Relaxed structures from a DFT study of Ru on Hf's site in HfO2 (P21/c)

They can include metastable forms and reference structures, such as a clean host or a free molecule. Learned potentials proposed many of the starting structures, and made any amorphous part.

A periodic cell (Hf47O96Ru, charge +1, net moment 3 μB), relaxed in HSE06:
144
Lattice="-4.2489 10.3633 -5.2169 4.2489 10.3633 5.2169 11.0918 -5.1816 -5.2374" pbc="T T T"
Ru 7.839 5.309 -8.733
O 6.27 6.444 -8.044
O 6.746 3.895 -7.727
O 6.635 9.004 -7.74
O 8.494 0.897 -7.057
O 8.491 6.02 -7.067
O 3.396 6.077 -7.052
O 8.488 11.231 -7.043
Hf 5.081 4.967 -6.754
Hf 5.079 10.149 -6.767
Hf 7.326 2.369 -6.298
Hf 2.201 7.565 -6.32
Hf 7.291 7.59 -6.322
O 8.973 -1.66 -6.03
O 3.908 3.478 -6.023
O 9.034 3.482 -6.028
O 9.022 8.627 -6.049
O -1.2 8.652 -6.005
O 3.906 8.653 -6.021
O 10.713 -3.761 -5.527
O 10.851 1.267 -5.356
O 10.85 6.435 -5.351
O 5.74 6.452 -5.381
O 5.757 11.624 -5.352
O 10.87 11.668 -5.354
O 5.747 1.254 -5.341
O 0.614 6.45 -5.339
O 0.608 11.613 -5.326
O 6.216 3.926 -5.121
O 1.113 9.101 -5.111
O 6.23 9.099 -5.129
O 8.057 6.879 -4.468
O 8.061 1.713 -4.433
O 2.939 6.879 -4.431
O -2.304 11.907 -4.365
O 2.935 12.073 -4.428
O 8.073 12.097 -4.434
Hf 9.782 -2.394 -4.194
Hf -0.43 7.94 -4.164
Hf 4.655 13.172 -4.15
Hf 9.788 13.208 -4.153
Hf 4.655 2.793 -4.143
Hf 9.774 2.802 -4.139
Hf 4.65 7.984 -4.141
Hf 9.759 7.994 -4.149
Hf -0.481 13.144 -4.116
Hf 6.878 0.2 -3.706
Hf 11.981 0.21 -3.718
Hf 1.77 5.378 -3.7
Hf 6.875 5.394 -3.708
Hf 11.992 5.405 -3.703
Hf 1.763 10.577 -3.71
Hf 6.878 10.593 -3.718
Hf 11.982 10.594 -3.709
Hf 6.878 15.765 -3.714
O 8.588 -0.878 -3.424
O 3.458 4.265 -3.386
O 8.587 4.301 -3.42
O -1.688 9.486 -3.397
O 3.462 9.476 -3.414
O 8.585 9.491 -3.432
O 3.469 14.668 -3.417
O 8.601 14.665 -3.401
O 5.306 1.328 -2.728
O 10.431 1.33 -2.739
O 0.209 6.499 -2.734
O 5.297 6.499 -2.743
O 10.406 6.529 -2.743
O 0.163 11.668 -2.723
O 5.303 11.695 -2.745
O 10.424 11.743 -2.729
O 5.316 16.874 -2.731
O 5.785 -1.336 -2.507
O 0.655 3.826 -2.509
O 5.781 3.841 -2.496
O 10.905 3.848 -2.513
O 0.63 9.011 -2.512
O 5.78 9.027 -2.514
O 10.893 9.052 -2.517
O 0.658 14.191 -2.51
O 5.787 14.213 -2.514
O 2.498 0.877 -1.821
O 7.618 0.876 -1.822
O 2.5 6.025 -1.805
O 7.62 6.063 -1.835
O 12.703 6.06 -1.837
O 2.482 11.224 -1.814
O 7.62 11.247 -1.838
O 2.501 16.434 -1.821
Hf 4.213 -0.21 -1.536
Hf 4.202 4.927 -1.51
Hf -0.899 4.967 -1.527
Hf 9.333 4.968 -1.54
Hf -0.822 10.126 -1.472
Hf 4.216 10.143 -1.534
Hf 9.324 10.153 -1.537
Hf -0.891 15.336 -1.525
Hf 4.222 15.329 -1.546
Hf 1.268 2.346 -1.119
Hf 6.439 2.369 -1.094
Hf 11.578 2.383 -1.097
Hf 1.34 7.533 -1.087
Hf 6.431 7.549 -1.103
Hf 11.541 7.572 -1.102
Hf 1.33 12.743 -1.09
Hf 6.441 12.738 -1.107
Hf 1.348 17.927 -1.097
O 8.148 3.471 -0.807
O 13.323 3.47 -0.815
O 3.039 8.636 -0.807
O 8.142 8.655 -0.813
O 3.037 13.832 -0.82
O 2.999 3.42 -0.739
O 4.872 6.419 -0.127
O 9.981 6.438 -0.127
O 4.876 11.624 -0.147
O 0.244 3.946 0.103
O 5.321 3.896 0.124
O 10.478 3.926 0.095
O 0.26 9.104 0.114
O 5.342 9.099 0.11
O 10.451 9.104 0.098
O 0.226 14.309 0.106
O 5.352 14.297 0.093
O 0.274 19.665 0.214
O 2.076 6.882 0.797
O 7.181 6.888 0.781
O 12.297 6.897 0.775
O 2.061 12.097 0.794
O 7.194 12.064 0.77
O 2.072 17.286 0.802
Hf 3.78 7.993 1.093
Hf 8.894 7.983 1.069
Hf 3.783 13.175 1.064
Hf 6.001 5.393 1.505
Hf 6.014 10.574 1.5
O 2.579 4.256 1.829
O 2.612 9.501 1.801
O 7.716 9.474 1.81
O 2.606 14.685 1.794
O 4.454 11.682 2.432
O 4.437 6.5 2.484
O 4.912 9.025 2.748
Hf 3.356 10.205 3.699

A periodic cell (Hf47O96Ru, net moment 2 μB), relaxed in HSE06:
144
Lattice="-4.2489 10.3633 -5.2169 4.2489 10.3633 5.2169 11.0918 -5.1816 -5.2374" pbc="T T T"
Ru 7.827 5.338 -8.74
O 6.221 6.477 -7.992
O 6.726 3.878 -7.73
O 6.643 9.019 -7.734
O 8.493 0.891 -7.053
O 8.504 6.058 -7.058
O 3.385 6.067 -7.042
O 8.484 11.236 -7.043
Hf 5.097 4.975 -6.766
Hf 5.079 10.148 -6.763
Hf 7.321 2.374 -6.31
Hf 2.195 7.559 -6.312
Hf 7.294 7.578 -6.328
O 8.984 -1.676 -6.028
O 3.913 3.476 -6.028
O 9.029 3.48 -6.024
O -1.193 8.639 -6.021
O 3.906 8.649 -6.021
O 9.02 8.641 -6.04
O 10.732 -3.806 -5.481
O 10.85 1.265 -5.353
O 10.851 6.436 -5.352
O 5.738 6.45 -5.361
O 10.858 11.644 -5.351
O 5.746 1.258 -5.343
O 0.621 6.441 -5.337
O 0.613 11.612 -5.329
O 5.747 11.625 -5.347
O 6.219 3.93 -5.12
O 1.111 9.102 -5.108
O 6.225 9.107 -5.125
O 8.054 6.886 -4.456
O 8.058 1.715 -4.431
O 2.937 6.887 -4.423
O -2.269 11.985 -4.371
O 2.936 12.076 -4.426
O 8.07 12.094 -4.434
Hf 9.787 -2.404 -4.175
Hf 9.805 13.22 -4.159
Hf 4.656 2.801 -4.145
Hf 9.77 2.807 -4.142
Hf -0.456 7.965 -4.15
Hf 4.653 7.986 -4.141
Hf 9.761 7.992 -4.15
Hf -0.505 13.137 -4.116
Hf 4.652 13.173 -4.145
Hf 6.88 0.205 -3.705
Hf 11.979 0.215 -3.715
Hf 1.762 5.385 -3.696
Hf 6.872 5.398 -3.707
Hf 11.993 5.401 -3.704
Hf 1.762 10.577 -3.706
Hf 6.883 10.596 -3.718
Hf 11.983 10.59 -3.711
Hf 6.877 15.764 -3.707
O 8.589 -0.879 -3.421
O 3.463 4.281 -3.394
O 8.584 4.304 -3.418
O -1.662 9.465 -3.396
O 3.47 9.484 -3.416
O 8.588 9.491 -3.428
O 3.466 14.669 -3.416
O 8.595 14.669 -3.408
O 5.307 1.332 -2.729
O 10.424 1.333 -2.738
O 0.202 6.507 -2.729
O 5.299 6.505 -2.735
O 10.409 6.524 -2.742
O 0.185 11.677 -2.721
O 5.308 11.699 -2.741
O 10.425 11.732 -2.733
O 5.31 16.877 -2.73
O 5.786 -1.337 -2.504
O 0.659 3.83 -2.498
O 5.782 3.845 -2.498
O 10.899 3.849 -2.511
O 0.655 9.018 -2.503
O 5.785 9.027 -2.512
O 10.894 9.043 -2.513
O 0.656 14.197 -2.5
O 5.782 14.215 -2.508
O 2.502 0.87 -1.821
O 7.616 0.876 -1.818
O 2.499 6.033 -1.802
O 7.619 6.062 -1.83
O 12.711 6.057 -1.832
O 2.497 11.231 -1.814
O 7.619 11.244 -1.83
O 2.495 16.426 -1.818
Hf 4.215 -0.215 -1.533
Hf 4.203 4.934 -1.51
Hf -0.896 4.961 -1.522
Hf 9.333 4.968 -1.538
Hf -0.848 10.132 -1.501
Hf 4.222 10.146 -1.535
Hf 9.329 10.153 -1.537
Hf -0.892 15.336 -1.521
Hf 4.211 15.335 -1.537
Hf 1.283 2.334 -1.086
Hf 6.433 2.373 -1.089
Hf 11.571 2.381 -1.093
Hf 1.334 7.543 -1.087
Hf 6.433 7.551 -1.099
Hf 11.549 7.565 -1.1
Hf 1.328 12.741 -1.088
Hf 6.445 12.744 -1.102
Hf 1.325 17.946 -1.084
O 3.009 3.431 -0.759
O 8.148 3.471 -0.807
O 13.289 3.477 -0.817
O 3.043 8.64 -0.81
O 8.148 8.651 -0.814
O 3.039 13.829 -0.81
O 4.87 6.425 -0.122
O 9.981 6.438 -0.126
O 4.879 11.623 -0.139
O 0.239 3.942 0.111
O 5.326 3.903 0.121
O 10.469 3.928 0.1
O 0.253 9.105 0.114
O 5.349 9.103 0.102
O 10.454 9.108 0.101
O 0.233 14.298 0.113
O 5.353 14.291 0.103
O 0.267 19.553 0.133
O 2.072 6.892 0.799
O 7.18 6.891 0.785
O 12.29 6.903 0.783
O 2.067 12.088 0.796
O 7.194 12.074 0.776
O 2.075 17.262 0.793
Hf 3.782 7.994 1.087
Hf 8.896 7.984 1.071
Hf 3.787 13.172 1.076
Hf 5.996 5.393 1.516
Hf 6.013 10.577 1.503
O 2.59 4.285 1.821
O 2.61 9.495 1.805
O 7.724 9.483 1.801
O 2.606 14.674 1.803
O 4.433 6.512 2.49
O 4.453 11.683 2.45
O 4.921 9.029 2.716
Hf 3.367 10.181 3.708

A periodic cell (Hf47O96Ru, charge -1, net moment 1 μB), relaxed in HSE06:
144
Lattice="-4.2489 10.3633 -5.2169 4.2489 10.3633 5.2169 11.0918 -5.1816 -5.2374" pbc="T T T"
Ru 7.787 5.315 -8.735
O 6.149 6.498 -7.947
O 6.672 3.825 -7.721
O 6.657 9.027 -7.735
O 8.492 0.885 -7.053
O 3.365 6.05 -7.032
O 8.514 6.086 -7.045
O 8.483 11.242 -7.044
Hf 5.106 4.977 -6.773
Hf 5.084 10.143 -6.764
Hf 7.313 2.368 -6.319
Hf 2.192 7.552 -6.309
Hf 7.299 7.558 -6.341
O 8.983 -1.678 -6.026
O 3.913 3.468 -6.03
O 9.019 3.477 -6.026
O -1.188 8.63 -6.032
O 3.908 8.641 -6.026
O 9.018 8.653 -6.036
O 10.726 -3.809 -5.474
O 10.85 1.266 -5.354
O 10.855 6.441 -5.353
O 10.854 11.632 -5.351
O 5.745 1.256 -5.346
O 0.628 6.429 -5.338
O 5.738 6.444 -5.342
O 0.627 11.61 -5.337
O 5.743 11.625 -5.348
O 6.221 3.929 -5.116
O 1.115 9.101 -5.109
O 6.22 9.11 -5.124
O 8.056 1.713 -4.429
O 2.936 6.894 -4.417
O 8.05 6.893 -4.446
O -2.215 12.034 -4.408
O 2.94 12.077 -4.426
O 8.066 12.089 -4.435
Hf 9.798 -2.417 -4.161
Hf 9.762 7.988 -4.155
Hf 9.805 13.219 -4.159
Hf 4.656 2.806 -4.148
Hf 9.768 2.809 -4.149
Hf -0.463 7.986 -4.138
Hf 4.656 7.986 -4.143
Hf -0.531 13.125 -4.131
Hf 4.651 13.172 -4.145
Hf 6.885 0.204 -3.703
Hf 11.982 0.217 -3.716
Hf 1.758 5.387 -3.693
Hf 6.871 5.4 -3.709
Hf 11.99 5.401 -3.71
Hf 1.76 10.577 -3.704
Hf 6.884 10.592 -3.72
Hf 11.986 10.587 -3.714
Hf 6.875 15.764 -3.704
O 8.593 -0.883 -3.419
O 3.472 4.295 -3.406
O 8.584 4.306 -3.421
O -1.603 9.476 -3.403
O 3.479 9.491 -3.421
O 8.586 9.488 -3.426
O 3.466 14.67 -3.418
O 8.582 14.668 -3.415
O 5.311 1.332 -2.733
O 10.42 1.334 -2.74
O 0.199 6.513 -2.726
O 5.302 6.511 -2.729
O 10.406 6.517 -2.745
O 0.204 11.688 -2.72
O 5.312 11.698 -2.742
O 10.42 11.7 -2.741
O 5.302 16.878 -2.732
O 5.788 -1.339 -2.504
O 0.663 3.832 -2.494
O 5.784 3.846 -2.502
O 10.896 3.848 -2.514
O 0.691 9.024 -2.495
O 5.789 9.026 -2.512
O 10.895 9.032 -2.514
O 0.662 14.207 -2.491
O 5.778 14.213 -2.507
O 2.512 0.866 -1.833
O 7.617 0.871 -1.815
O 2.501 6.041 -1.804
O 7.617 6.057 -1.825
O 12.708 6.055 -1.833
O 2.511 11.239 -1.815
O 7.618 11.237 -1.826
O 2.492 16.419 -1.813
Hf 4.217 -0.219 -1.531
Hf 4.211 4.943 -1.514
Hf -0.892 4.954 -1.518
Hf 9.334 4.967 -1.539
Hf -0.874 10.139 -1.53
Hf 4.225 10.147 -1.538
Hf 9.333 10.15 -1.541
Hf -0.892 15.334 -1.522
Hf 4.208 15.334 -1.533
Hf 1.306 2.32 -1.055
Hf 6.432 2.375 -1.089
Hf 11.567 2.38 -1.095
Hf 1.331 7.551 -1.088
Hf 6.434 7.551 -1.096
Hf 11.555 7.562 -1.098
Hf 1.328 12.741 -1.091
Hf 6.448 12.745 -1.102
Hf 1.318 17.951 -1.081
O 3.023 3.449 -0.786
O 8.152 3.467 -0.812
O 13.265 3.485 -0.817
O 3.048 8.643 -0.81
O 8.15 8.644 -0.817
O 3.044 13.828 -0.805
O 4.868 6.43 -0.119
O 9.979 6.438 -0.129
O 4.882 11.621 -0.137
O 0.238 3.945 0.115
O 5.339 3.91 0.111
O 10.464 3.929 0.1
O 0.246 9.107 0.111
O 5.354 9.103 0.098
O 10.454 9.108 0.101
O 0.238 14.293 0.115
O 5.356 14.285 0.108
O 0.24 19.515 0.096
O 2.07 6.903 0.8
O 7.178 6.891 0.789
O 12.283 6.907 0.789
O 2.073 12.083 0.797
O 7.195 12.076 0.778
O 2.072 17.263 0.795
Hf 3.784 7.997 1.086
Hf 8.896 7.983 1.071
Hf 3.794 13.169 1.085
Hf 5.989 5.387 1.52
Hf 6.014 10.578 1.504
O 2.606 4.314 1.812
O 2.608 9.493 1.805
O 7.729 9.485 1.794
O 2.608 14.669 1.806
O 4.434 6.521 2.493
O 4.456 11.678 2.455
O 4.926 9.032 2.705
Hf 3.369 10.175 3.711

A periodic cell (Hf47O96Ru, charge -1, net moment 1 μB), relaxed in HSE06:
144
Lattice="-4.2489 10.3633 -5.2169 4.2489 10.3633 5.2169 11.0918 -5.1816 -5.2374" pbc="T T T"
Ru 7.787 5.317 -8.735
O 6.148 6.5 -7.946
O 6.673 3.827 -7.72
O 6.658 9.029 -7.734
O 8.492 0.887 -7.053
O 3.365 6.051 -7.032
O 8.514 6.086 -7.044
O 8.483 11.243 -7.043
Hf 5.106 4.979 -6.772
Hf 5.084 10.144 -6.763
Hf 7.313 2.37 -6.318
Hf 2.192 7.554 -6.309
Hf 7.298 7.56 -6.341
O 8.984 -1.677 -6.026
O 3.914 3.469 -6.029
O 9.019 3.478 -6.025
O -1.188 8.631 -6.032
O 3.909 8.642 -6.025
O 9.018 8.654 -6.036
O 10.726 -3.808 -5.473
O 10.85 1.267 -5.353
O 10.855 6.443 -5.353
O 10.854 11.634 -5.351
O 5.745 1.258 -5.345
O 0.629 6.431 -5.337
O 5.738 6.445 -5.341
O 0.627 11.612 -5.336
O 5.743 11.626 -5.348
O 6.221 3.931 -5.115
O 1.115 9.103 -5.109
O 6.22 9.112 -5.124
O 8.056 1.714 -4.428
O 2.936 6.896 -4.416
O 8.051 6.895 -4.446
O -2.214 12.036 -4.408
O 2.94 12.079 -4.426
O 8.066 12.091 -4.435
Hf 9.798 -2.415 -4.161
Hf 9.762 7.99 -4.154
Hf 9.805 13.22 -4.158
Hf 4.656 2.807 -4.148
Hf 9.768 2.81 -4.148
Hf -0.463 7.988 -4.138
Hf 4.656 7.988 -4.142
Hf -0.531 13.126 -4.13
Hf 4.651 13.174 -4.145
Hf 6.885 0.206 -3.703
Hf 11.982 0.219 -3.715
Hf 1.758 5.389 -3.693
Hf 6.871 5.402 -3.708
Hf 11.99 5.402 -3.71
Hf 1.76 10.579 -3.703
Hf 6.884 10.593 -3.719
Hf 11.986 10.588 -3.714
Hf 6.875 15.765 -3.704
O 8.593 -0.881 -3.418
O 3.472 4.296 -3.405
O 8.584 4.307 -3.42
O -1.602 9.477 -3.402
O 3.48 9.493 -3.421
O 8.587 9.489 -3.425
O 3.466 14.671 -3.418
O 8.582 14.67 -3.415
O 5.311 1.334 -2.733
O 10.42 1.336 -2.739
O 0.199 6.514 -2.725
O 5.303 6.512 -2.729
O 10.406 6.519 -2.744
O 0.204 11.689 -2.72
O 5.312 11.7 -2.742
O 10.42 11.702 -2.74
O 5.303 16.879 -2.732
O 5.788 -1.338 -2.504
O 0.663 3.834 -2.494
O 5.784 3.847 -2.501
O 10.896 3.849 -2.513
O 0.691 9.025 -2.495
O 5.789 9.027 -2.511
O 10.895 9.033 -2.513
O 0.662 14.208 -2.49
O 5.778 14.214 -2.506
O 2.512 0.868 -1.833
O 7.617 0.872 -1.815
O 2.502 6.043 -1.803
O 7.617 6.058 -1.825
O 12.708 6.057 -1.833
O 2.511 11.24 -1.815
O 7.618 11.238 -1.826
O 2.492 16.421 -1.813
Hf 4.218 -0.217 -1.53
Hf 4.211 4.944 -1.513
Hf -0.892 4.956 -1.518
Hf 9.334 4.969 -1.539
Hf -0.874 10.14 -1.529
Hf 4.226 10.149 -1.537
Hf 9.333 10.151 -1.54
Hf -0.892 15.336 -1.521
Hf 4.208 15.336 -1.532
Hf 1.306 2.322 -1.055
Hf 6.432 2.377 -1.089
Hf 11.567 2.381 -1.094
Hf 1.332 7.552 -1.088
Hf 6.434 7.552 -1.095
Hf 11.555 7.564 -1.098
Hf 1.328 12.742 -1.09
Hf 6.449 12.747 -1.101
Hf 1.319 17.953 -1.08
O 3.024 3.45 -0.786
O 8.152 3.468 -0.811
O 13.265 3.487 -0.816
O 3.048 8.645 -0.81
O 8.15 8.646 -0.816
O 3.044 13.829 -0.805
O 4.868 6.431 -0.118
O 9.979 6.44 -0.129
O 4.882 11.622 -0.136
O 0.238 3.946 0.115
O 5.339 3.912 0.112
O 10.464 3.931 0.101
O 0.246 9.108 0.112
O 5.355 9.105 0.099
O 10.454 9.11 0.101
O 0.239 14.295 0.116
O 5.356 14.286 0.108
O 0.241 19.516 0.096
O 2.07 6.905 0.801
O 7.178 6.892 0.789
O 12.283 6.908 0.789
O 2.073 12.085 0.797
O 7.195 12.078 0.778
O 2.072 17.264 0.795
Hf 3.784 7.998 1.087
Hf 8.896 7.984 1.072
Hf 3.794 13.17 1.085
Hf 5.99 5.388 1.52
Hf 6.014 10.579 1.504
O 2.606 4.316 1.813
O 2.609 9.495 1.805
O 7.729 9.486 1.795
O 2.608 14.67 1.806
O 4.434 6.523 2.493
O 4.456 11.68 2.456
O 4.926 9.033 2.705
Hf 3.369 10.177 3.712

A periodic cell (Hf47O96Ru, charge -2), relaxed in HSE06:
144
Lattice="-4.2489 10.3633 -5.2169 4.2489 10.3633 5.2169 11.0918 -5.1816 -5.2374" pbc="T T T"
Ru 7.812 5.301 -8.639
O 6.082 6.542 -7.921
O 6.638 3.771 -7.698
O 6.669 9.048 -7.74
O 8.491 0.88 -7.063
O 8.484 11.256 -7.051
O 3.353 6.033 -7.031
O 8.524 6.122 -6.908
Hf 5.128 4.983 -6.789
Hf 5.084 10.143 -6.771
Hf 7.303 2.353 -6.324
Hf 2.198 7.545 -6.318
Hf 7.284 7.571 -6.34
O -1.172 8.609 -6.061
O 8.961 -1.656 -6.027
O 9.012 3.45 -6.038
O 3.916 3.471 -6.032
O 3.916 8.63 -6.036
O 9.008 8.681 -6.027
O 10.673 -3.753 -5.556
O 10.848 1.268 -5.359
O 0.643 6.413 -5.35
O 10.861 6.447 -5.353
O 5.741 11.63 -5.356
O 10.851 11.63 -5.355
O 5.739 1.254 -5.349
O 5.734 6.442 -5.329
O 0.623 11.608 -5.34
O 6.225 3.933 -5.11
O 1.128 9.1 -5.128
O 6.211 9.124 -5.125
O 8.051 1.71 -4.421
O 2.933 6.901 -4.414
O 8.017 6.944 -4.398
O -2.225 12.074 -4.394
O 2.934 12.081 -4.429
O 8.064 12.097 -4.44
Hf 9.809 -2.429 -4.166
Hf 4.661 2.813 -4.154
Hf 9.765 2.81 -4.16
Hf 9.757 7.989 -4.162
Hf 4.647 13.17 -4.154
Hf 9.815 13.231 -4.168
Hf -0.443 7.98 -4.148
Hf 4.656 7.988 -4.145
Hf -0.544 13.125 -4.136
Hf 6.886 0.198 -3.705
Hf 11.981 0.224 -3.722
Hf 1.759 5.383 -3.695
Hf 6.87 5.409 -3.711
Hf 11.978 5.403 -3.728
Hf 1.749 10.569 -3.703
Hf 6.888 10.599 -3.726
Hf 11.989 10.587 -3.725
Hf 6.876 15.764 -3.708
O 8.593 -0.886 -3.421
O 3.476 4.301 -3.411
O 8.587 4.319 -3.437
O -1.523 9.459 -3.437
O 3.49 9.504 -3.436
O 8.59 9.502 -3.43
O 3.467 14.674 -3.432
O 8.58 14.673 -3.424
O 10.393 6.513 -2.752
O 5.316 11.701 -2.752
O 10.417 11.676 -2.752
O 5.312 1.333 -2.736
O 10.415 1.339 -2.746
O 0.201 6.506 -2.729
O 5.298 6.515 -2.725
O 0.201 11.691 -2.724
O 5.298 16.878 -2.742
O 5.792 -1.345 -2.514
O 0.665 3.828 -2.497
O 5.783 3.846 -2.504
O 10.891 3.848 -2.525
O 0.748 9.017 -2.505
O 5.792 9.026 -2.516
O 10.892 9.022 -2.524
O 0.661 14.211 -2.492
O 5.773 14.211 -2.513
O 12.693 6.056 -1.851
O 2.511 0.856 -1.831
O 7.61 0.861 -1.812
O 2.502 6.042 -1.806
O 7.604 6.039 -1.81
O 2.517 11.244 -1.824
O 7.616 11.236 -1.826
O 2.486 16.41 -1.815
Hf -0.932 10.132 -1.571
Hf 9.335 10.148 -1.55
Hf 4.219 -0.224 -1.535
Hf -0.892 4.949 -1.521
Hf 4.212 4.945 -1.515
Hf 9.332 4.969 -1.546
Hf 4.228 10.151 -1.549
Hf -0.893 15.339 -1.524
Hf 4.202 15.332 -1.54
Hf 6.427 2.374 -1.091
Hf 11.565 2.386 -1.1
Hf 1.33 7.56 -1.097
Hf 6.432 7.551 -1.099
Hf 11.556 7.562 -1.105
Hf 1.32 12.734 -1.095
Hf 6.455 12.752 -1.106
Hf 1.312 17.967 -1.08
Hf 1.307 2.31 -1.044
O 3.03 3.453 -0.798
O 8.155 3.456 -0.827
O 13.24 3.506 -0.82
O 3.058 8.644 -0.819
O 8.152 8.636 -0.829
O 3.046 13.823 -0.813
O 4.89 11.621 -0.152
O 4.865 6.432 -0.118
O 9.974 6.44 -0.137
O 5.345 3.915 0.105
O 10.457 3.934 0.094
O 0.239 3.955 0.111
O 0.232 9.109 0.095
O 5.36 9.105 0.089
O 10.449 9.11 0.093
O 0.244 14.295 0.109
O 5.359 14.279 0.105
O 0.218 19.499 0.055
O 2.068 6.914 0.797
O 7.171 6.9 0.792
O 12.275 6.909 0.783
O 2.08 12.077 0.788
O 7.196 12.085 0.777
O 2.074 17.263 0.787
Hf 3.784 8.003 1.081
Hf 8.896 7.981 1.064
Hf 3.797 13.164 1.079
Hf 5.985 5.389 1.521
Hf 6.018 10.579 1.493
O 2.613 4.334 1.805
O 2.603 9.495 1.795
O 7.741 9.495 1.779
O 2.611 14.663 1.8
O 4.466 11.671 2.428
O 4.434 6.531 2.492
O 4.931 9.037 2.685
Hf 3.366 10.182 3.702

A periodic cell (Hf47O96Ru, charge -3, net moment 1 μB), relaxed in HSE06:
144
Lattice="-4.2489 10.3633 -5.2169 4.2489 10.3633 5.2169 11.0918 -5.1816 -5.2374" pbc="T T T"
Ru 7.926 5.58 -8.366
O 6.085 6.576 -7.848
O 6.653 3.812 -7.698
O 6.678 9.049 -7.735
O 8.449 0.818 -7.022
O 3.349 6.035 -7.004
O 8.469 11.216 -6.995
Hf 5.146 4.98 -6.758
Hf 5.091 10.132 -6.763
Hf 7.311 2.371 -6.324
Hf 2.189 7.548 -6.291
Hf 7.293 7.536 -6.268
O 9.124 3.284 -6.112
O 8.171 5.727 -6.067
O 9.065 8.548 -6.07
O 8.99 -1.691 -6.019
O 3.911 3.47 -6.021
O -1.181 8.61 -6.047
O 3.905 8.637 -6.02
O 10.716 -3.804 -5.493
O 10.859 1.239 -5.329
O 5.737 1.253 -5.334
O 0.622 6.428 -5.321
O 5.674 6.452 -5.282
O 10.84 6.454 -5.315
O 0.615 11.613 -5.32
O 5.731 11.622 -5.335
O 10.84 11.591 -5.334
O 6.211 3.912 -5.105
O 1.11 9.109 -5.105
O 6.21 9.131 -5.134
O 8.035 1.735 -4.398
O 2.916 6.921 -4.387
O 2.915 12.088 -4.405
O 8.037 12.137 -4.402
O -2.213 12.154 -4.384
Hf 9.783 2.792 -4.153
Hf 9.816 13.24 -4.158
Hf 9.831 -2.432 -4.144
Hf 4.661 2.825 -4.133
O 7.883 7.204 -4.127
Hf -0.482 8.037 -4.102
Hf 4.66 7.986 -4.126
Hf 9.745 7.985 -4.111
Hf -0.514 13.153 -4.125
Hf 4.636 13.162 -4.135
Hf 6.94 5.436 -3.775
Hf 6.888 0.206 -3.693
Hf 11.987 0.212 -3.7
Hf 1.742 5.407 -3.671
Hf 11.972 5.389 -3.707
Hf 1.719 10.566 -3.658
Hf 6.893 10.603 -3.716
Hf 11.98 10.584 -3.71
Hf 6.881 15.763 -3.68
O 8.632 4.344 -3.465
O -1.527 9.594 -3.459
O 8.67 9.629 -3.477
O 8.6 -0.882 -3.422
O 3.467 4.32 -3.41
O 3.477 9.512 -3.416
O 3.474 14.686 -3.426
O 8.592 14.69 -3.403
O 5.307 1.333 -2.719
O 10.42 1.337 -2.73
O 0.173 6.521 -2.705
O 5.301 6.517 -2.709
O 10.391 6.51 -2.721
O 0.179 11.717 -2.681
O 5.314 11.707 -2.732
O 10.427 11.707 -2.73
O 5.294 16.884 -2.723
O 5.788 -1.342 -2.495
O 0.659 3.834 -2.483
O 5.789 3.848 -2.51
O 10.888 3.844 -2.489
O 0.717 9.027 -2.482
O 5.796 9.036 -2.518
O 10.892 9.013 -2.502
O 0.676 14.22 -2.478
O 5.771 14.214 -2.489
O 2.505 0.851 -1.813
O 7.608 0.856 -1.8
O 7.585 5.976 -1.775
O 2.489 6.058 -1.787
O 12.699 6.05 -1.825
O 2.51 11.246 -1.798
O 7.602 11.221 -1.795
O 2.486 16.398 -1.797
Hf 4.215 -0.222 -1.518
Hf -0.898 4.953 -1.506
Hf 4.223 4.965 -1.526
Hf 9.33 4.961 -1.523
Hf -1.127 10.216 -1.543
Hf 4.225 10.151 -1.54
Hf 9.343 10.168 -1.539
Hf -0.891 15.321 -1.501
Hf 4.2 15.335 -1.516
Hf 6.425 2.373 -1.083
Hf 11.554 2.385 -1.076
Hf 6.449 7.538 -1.118
Hf 1.295 7.591 -1.077
Hf 11.566 7.553 -1.081
Hf 1.301 12.727 -1.067
Hf 6.453 12.757 -1.084
Hf 1.296 17.965 -1.069
Hf 1.313 2.324 -1.036
O 8.179 8.617 -0.858
O 8.167 3.426 -0.829
O 3.05 3.455 -0.809
O 13.192 3.524 -0.802
O 3.05 8.647 -0.807
O 3.044 13.817 -0.802
O 4.871 6.441 -0.107
O 9.981 6.435 -0.114
O 4.882 11.623 -0.132
O 0.168 19.386 -0.033
O 0.247 3.944 0.12
O 5.357 3.929 0.11
O 10.442 3.933 0.124
O 5.369 9.11 0.076
O 10.457 9.111 0.112
O 0.245 14.288 0.128
O 5.352 14.287 0.125
O 0.247 9.094 0.16
O 2.063 6.925 0.83
O 7.174 6.914 0.798
O 12.285 6.91 0.811
O 2.073 12.074 0.81
O 7.188 12.096 0.801
O 2.047 17.295 0.833
Hf 3.786 7.999 1.079
Hf 8.902 7.984 1.073
Hf 3.791 13.165 1.092
Hf 5.992 5.399 1.534
Hf 6.013 10.576 1.502
O 2.639 4.362 1.807
O 2.614 9.497 1.811
O 7.748 9.504 1.778
O 2.613 14.674 1.801
O 4.427 6.529 2.511
O 4.463 11.678 2.452
O 4.952 9.035 2.662
Hf 3.376 10.162 3.716
